Relaxed structures from a DFT study of these cases:
- MoOCl4 adsorbed on a full inhibitor layer of trimethoxy(propyl)silane (bound by Si(nPr)(OMe)3 → SiC5H13O2* + CH2O* + ½ H2; 2.0 per nm²) on bare W(110)
- the reaction MoOCl4 → MoOCl3* + Cl* at a full inhibitor layer of trimethoxy(propyl)silane (bound by Si(nPr)(OMe)3 → SiC5H13O2* + CH2O* + ½ H2; 2.0 per nm²) on bare W(110)
- MoOCl4 adsorbed on a full inhibitor layer of trimethoxy(propyl)silane (bound by Si(nPr)(OMe)3 → SiC5H13O2* + CH2O* + ½ H2; 2.0 per nm²), less one molecule per cell, on bare W(110)
- the reaction MoOCl4 → MoOCl3* + Cl* at a full inhibitor layer of trimethoxy(propyl)silane (bound by Si(nPr)(OMe)3 → SiC5H13O2* + CH2O* + ½ H2; 2.0 per nm²), less one molecule per cell, on bare W(110)

They can include metastable forms and reference structures, such as a clean host or a free molecule. Learned potentials proposed many of the starting structures, and made any amorphous part.

A slab (C12Cl4H30MoO7Si2W84), relaxed in r2SCAN+rVV10 with the first 42 atoms held:
140
Lattice="12.9382 0 0 -5.9863 11.47 0 0 0 27.5" pbc="T T F"
W 3.862 0.273 6
W 11.586 0.819 6
W 6.373 1.365 6
W 1.159 1.912 6
W 8.883 2.458 6
W 3.669 3.004 6
W -1.545 3.55 6
W 6.179 4.096 6
W 0.965 4.643 6
W 8.69 5.189 6
W 3.476 5.735 6
W -1.738 6.281 6
W 5.986 6.827 6
W 0.772 7.374 6
W 8.497 7.92 6
W 3.283 8.466 6
W -1.931 9.012 6
W 5.793 9.558 6
W 0.579 10.104 6
W -4.635 10.651 6
W 3.09 11.197 6
W 0 0 8.235
W 7.724 0.546 8.235
W 2.51 1.092 8.235
W 10.235 1.639 8.235
W 5.021 2.185 8.235
W -0.193 2.731 8.235
W 7.531 3.277 8.235
W 2.317 3.823 8.235
W 10.042 4.37 8.235
W 4.828 4.916 8.235
W -0.386 5.462 8.235
W 7.338 6.008 8.235
W 2.124 6.554 8.235
W -3.09 7.101 8.235
W 4.635 7.647 8.235
W -0.579 8.193 8.235
W 7.145 8.739 8.235
W 1.931 9.285 8.235
W -3.283 9.832 8.235
W 4.441 10.378 8.235
W -0.772 10.924 8.235
W 11.601 0.816 10.435
W 6.005 6.815 10.441
W 3.866 0.285 10.487
W 6.385 1.375 10.497
W 1.164 1.936 10.465
W 8.897 2.471 10.492
W 3.679 2.994 10.468
W -1.538 3.542 10.49
W 6.185 4.095 10.496
W 0.956 4.656 10.461
W 8.689 5.193 10.492
W 3.482 5.724 10.484
W -1.741 6.29 10.48
W 0.797 7.367 10.459
W 8.491 7.918 10.491
W 3.26 8.447 10.47
W -1.945 9.02 10.459
W 5.773 9.551 10.451
W 0.561 10.104 10.459
W -4.643 10.664 10.453
W 3.079 11.183 10.474
W 7.673 0.485 12.625
W 10.234 1.553 12.639
W 4.818 4.921 12.62
W 4.586 7.645 12.633
W -0.555 8.183 12.574
W 7.158 8.789 12.627
W 4.48 10.332 12.591
W 6.93 11.45 12.571
W 2.444 1.093 12.672
W 5.007 2.178 12.713
W -0.187 2.723 12.69
W 2.343 3.818 12.671
W 10.072 4.423 12.667
W -0.353 5.487 12.652
W 7.337 6.033 12.712
W -3.101 7.247 12.74
W 1.921 9.309 12.689
W -3.304 9.851 12.664
W -0.794 10.949 12.665
W 7.525 3.321 12.792
W 2.118 6.49 12.77
O 8.632 1.609 13.997
O -2.047 10.075 14.303
O 8.526 6.655 14.384
C -1.969 8.633 14.353
C 7.366 7.427 14.472
H -0.843 8.397 14.539
H 7.587 8.532 14.656
Mo 9.815 3.07 14.803
Cl -1.775 5.306 14.797
Si 3.498 7.956 14.842
O 2.374 9.293 14.815
O 2.474 1.137 14.865
O 4.742 2.355 14.857
Si 3.041 2.78 14.856
Cl -0.743 2.21 15.03
O 2.323 6.696 14.97
Cl 7.515 3.847 15.207
H 6.707 7.068 15.263
H -2.436 8.252 15.265
H -4.705 11.045 15.443
H 6.368 1.39 15.647
H 4.84 0.463 15.709
H 5.689 9.622 15.657
H 0.697 10.047 15.74
C 5.296 1.449 15.826
H 0.528 7.371 15.775
H 2.154 11.071 15.839
C 1.912 0.337 15.908
H 0.838 5.624 15.881
C 1.78 10.045 15.879
C 1.293 6.611 15.956
H 3.691 5.31 16.331
C 4.348 8.152 16.514
H -3.274 11.32 16.47
H 1.305 0.957 16.567
C 2.807 3.37 16.631
H 5.032 7.303 16.63
C 5.134 9.469 16.592
H 4.439 10.315 16.654
H 5.115 1.841 16.829
H 1.777 3.716 16.766
H 2.037 9.594 16.838
H 4.828 4.108 16.873
H 1.733 6.747 16.945
C 3.803 4.467 17.018
Cl 10.058 3.154 17.204
H 2.924 2.512 17.307
H 3.647 8.076 17.354
H 6.853 8.732 17.688
C 6.1 9.521 17.768
H 6.618 10.483 17.811
C 3.634 4.934 18.459
H 2.62 5.303 18.638
H 4.336 5.732 18.708
H 5.577 9.383 18.717
H 3.805 4.111 19.157

A slab (C12Cl4H30MoO7Si2W84, net moment 0.8 μB), relaxed in r2SCAN+rVV10 with the first 42 atoms held:
140
Lattice="12.9382 0 0 -5.9863 11.47 0 0 0 27.5" pbc="T T F"
W 3.862 0.273 6
W 11.586 0.819 6
W 6.373 1.365 6
W 1.159 1.912 6
W 8.883 2.458 6
W 3.669 3.004 6
W -1.545 3.55 6
W 6.179 4.096 6
W 0.965 4.643 6
W 8.69 5.189 6
W 3.476 5.735 6
W -1.738 6.281 6
W 5.986 6.827 6
W 0.772 7.374 6
W 8.497 7.92 6
W 3.283 8.466 6
W -1.931 9.012 6
W 5.793 9.558 6
W 0.579 10.104 6
W -4.635 10.651 6
W 3.09 11.197 6
W 0 0 8.235
W 7.724 0.546 8.235
W 2.51 1.092 8.235
W 10.235 1.639 8.235
W 5.021 2.185 8.235
W -0.193 2.731 8.235
W 7.531 3.277 8.235
W 2.317 3.823 8.235
W 10.042 4.37 8.235
W 4.828 4.916 8.235
W -0.386 5.462 8.235
W 7.338 6.008 8.235
W 2.124 6.554 8.235
W -3.09 7.101 8.235
W 4.635 7.647 8.235
W -0.579 8.193 8.235
W 7.145 8.739 8.235
W 1.931 9.285 8.235
W -3.283 9.832 8.235
W 4.441 10.378 8.235
W -0.772 10.924 8.235
W 8.667 5.206 10.441
W 5.993 6.818 10.432
W 3.873 0.283 10.488
W 11.593 0.809 10.46
W 6.389 1.366 10.484
W 1.152 1.921 10.479
W 8.876 2.463 10.466
W 3.679 2.992 10.478
W -1.551 3.532 10.484
W 6.178 4.096 10.496
W 0.944 4.645 10.486
W 3.478 5.72 10.483
W -1.741 6.285 10.48
W 0.804 7.361 10.452
W 8.494 7.924 10.479
W 3.266 8.459 10.482
W -1.932 9.016 10.455
W 5.777 9.557 10.476
W 0.571 10.106 10.475
W -4.637 10.664 10.451
W 3.08 11.181 10.475
W 10.001 4.415 12.55
W -0.001 0.007 12.62
W 7.725 0.535 12.609
W 4.829 4.936 12.639
W 4.592 7.625 12.623
W -0.547 8.122 12.593
W 7.172 8.716 12.611
W -3.281 9.84 12.63
W 2.463 1.076 12.679
W 10.226 1.61 12.667
W 5.059 2.164 12.718
W 7.56 3.276 12.741
W 2.375 3.803 12.669
W -0.383 5.468 12.671
W 7.338 6.032 12.712
W -3.079 7.23 12.699
W 1.932 9.288 12.69
W 4.466 10.329 12.695
W -0.771 10.928 12.662
W -0.176 2.65 12.768
W 2.113 6.472 12.764
O -1.655 4.661 14.089
O 8.634 6.54 14.342
C -1.947 8.616 14.34
O -2.005 10.054 14.281
C 7.477 7.322 14.51
H -0.833 8.365 14.557
H 7.714 8.402 14.709
Cl 5.904 10.702 14.747
Si 3.108 2.728 14.843
Mo 10.353 2.919 14.788
Si 3.496 7.886 14.844
O 2.4 9.241 14.819
O 2.575 1.083 14.878
O 4.816 2.358 14.864
O 2.291 6.641 14.974
Cl 7.974 3.643 15.156
H -2.454 8.241 15.234
Cl -0.242 2.545 15.264
H 6.839 6.928 15.301
H -4.108 10.711 15.43
H 6.472 1.462 15.679
H 0.573 5.81 15.729
H 0.75 10.093 15.702
H 4.961 0.51 15.803
H 0.626 7.587 15.788
H 2.259 11.055 15.792
C 2.087 0.202 15.896
C 5.4 1.509 15.866
C 1.214 6.675 15.912
C 1.831 10.053 15.856
H 5.152 5.95 16.171
H 1.169 0.6 16.326
H 2.057 4.289 16.361
H 5.234 8.582 16.389
C 2.823 3.527 16.523
C 4.355 7.94 16.521
Cl 9.821 1.491 16.597
H 2.849 0.077 16.666
H 3.757 4.087 16.663
H 5.22 1.95 16.849
H 2.059 9.623 16.831
H 1.623 6.631 16.925
C 4.783 6.555 17.012
H 3.747 8.434 17.287
H 3.902 6.025 17.384
H 1.516 2.286 17.716
H 6.75 7.099 17.745
C 2.494 2.764 17.809
H 3.216 1.96 17.984
C 5.843 6.606 18.105
H 6.121 5.604 18.44
H 1.744 4.492 18.879
C 2.481 3.697 19.016
H 5.484 7.168 18.97
H 3.457 4.169 19.157
H 2.229 3.163 19.934

A slab (C12Cl4H30MoO7Si2W84), relaxed in r2SCAN+rVV10 with the first 42 atoms held:
140
Lattice="12.9382 0 0 -5.9863 11.47 0 0 0 27.5" pbc="T T F"
W 3.862 0.273 6
W 11.586 0.819 6
W 6.373 1.365 6
W 1.159 1.912 6
W 8.883 2.458 6
W 3.669 3.004 6
W -1.545 3.55 6
W 6.179 4.096 6
W 0.965 4.643 6
W 8.69 5.189 6
W 3.476 5.735 6
W -1.738 6.281 6
W 5.986 6.827 6
W 0.772 7.374 6
W 8.497 7.92 6
W 3.283 8.466 6
W -1.931 9.012 6
W 5.793 9.558 6
W 0.579 10.104 6
W -4.635 10.651 6
W 3.09 11.197 6
W 0 0 8.235
W 7.724 0.546 8.235
W 2.51 1.092 8.235
W 10.235 1.639 8.235
W 5.021 2.185 8.235
W -0.193 2.731 8.235
W 7.531 3.277 8.235
W 2.317 3.823 8.235
W 10.042 4.37 8.235
W 4.828 4.916 8.235
W -0.386 5.462 8.235
W 7.338 6.008 8.235
W 2.124 6.554 8.235
W -3.09 7.101 8.235
W 4.635 7.647 8.235
W -0.579 8.193 8.235
W 7.145 8.739 8.235
W 1.931 9.285 8.235
W -3.283 9.832 8.235
W 4.441 10.378 8.235
W -0.772 10.924 8.235
W 11.606 0.814 10.431
W 5.774 9.55 10.45
W 3.863 0.286 10.485
W 6.384 1.368 10.482
W 1.159 1.934 10.469
W 8.886 2.48 10.465
W 3.681 3.003 10.478
W -1.549 3.537 10.497
W 6.179 4.108 10.5
W 0.954 4.649 10.474
W 8.689 5.202 10.501
W 3.468 5.732 10.473
W -1.74 6.286 10.479
W 6.006 6.808 10.46
W 0.796 7.367 10.455
W 8.49 7.915 10.491
W 3.264 8.444 10.475
W -1.941 9.022 10.452
W 0.567 10.103 10.459
W -4.642 10.665 10.45
W 3.078 11.184 10.472
W 7.688 0.51 12.625
W 10.244 1.539 12.631
W -0.346 5.5 12.646
W 4.586 7.655 12.641
W -0.547 8.176 12.576
W 7.154 8.779 12.628
W -3.304 9.855 12.647
W 4.473 10.325 12.607
W 6.921 11.454 12.562
W 2.437 1.098 12.686
W 5.017 2.119 12.689
W -0.225 2.71 12.742
W 7.579 3.261 12.713
W 2.384 3.809 12.683
W 10.096 4.418 12.68
W 4.839 4.892 12.675
W -3.083 7.263 12.737
W 1.917 9.308 12.691
W -0.782 10.936 12.659
W 7.393 6.042 12.781
W 2.129 6.486 12.758
O 8.564 1.768 13.987
C -1.952 8.626 14.345
O -2.021 10.069 14.281
O 8.598 6.725 14.419
C 7.446 7.505 14.506
H -0.829 8.387 14.544
Cl 6.45 4.64 14.625
H 7.69 8.611 14.635
Mo 10.181 2.928 14.692
O 4.769 2.302 14.835
Cl -1.767 5.305 14.834
O 2.299 9.263 14.821
O 2.478 1.108 14.869
Si 3.081 2.738 14.866
Si 3.481 7.977 14.85
O 2.352 6.672 14.97
Cl -0.441 2.451 15.253
H 6.806 7.193 15.33
H -2.431 8.261 15.258
H -4.726 11.045 15.468
H 5.164 0.461 15.705
H 6.506 1.653 15.716
H 0.515 9.798 15.7
H 4.192 10.92 15.711
C 5.431 1.513 15.835
H 0.515 7.256 15.754
H 6.017 9.26 15.836
H 1.828 10.996 15.834
C 1.986 0.263 15.909
H 0.915 5.53 15.871
C 1.318 6.54 15.946
C 1.585 9.932 15.866
H -3.175 11.162 16.339
H 3.696 5.262 16.382
C 4.309 8.143 16.541
C 2.839 3.307 16.649
H 1.495 0.865 16.673
Cl 8.907 3.07 16.7
H 4.838 7.194 16.694
C 5.307 9.307 16.666
C 4.684 10.697 16.665
H 5.13 1.86 16.825
H 1.798 3.625 16.773
H 1.874 9.519 16.832
H 5.447 11.465 16.806
H 1.739 6.703 16.94
H 4.828 4.088 16.992
C 3.79 4.425 17.079
H 2.965 2.442 17.314
H 3.568 8.197 17.349
H 3.944 10.817 17.461
H 5.891 9.175 17.584
C 3.536 4.891 18.508
H 2.507 5.236 18.633
H 4.205 5.707 18.79
H 3.691 4.074 19.216
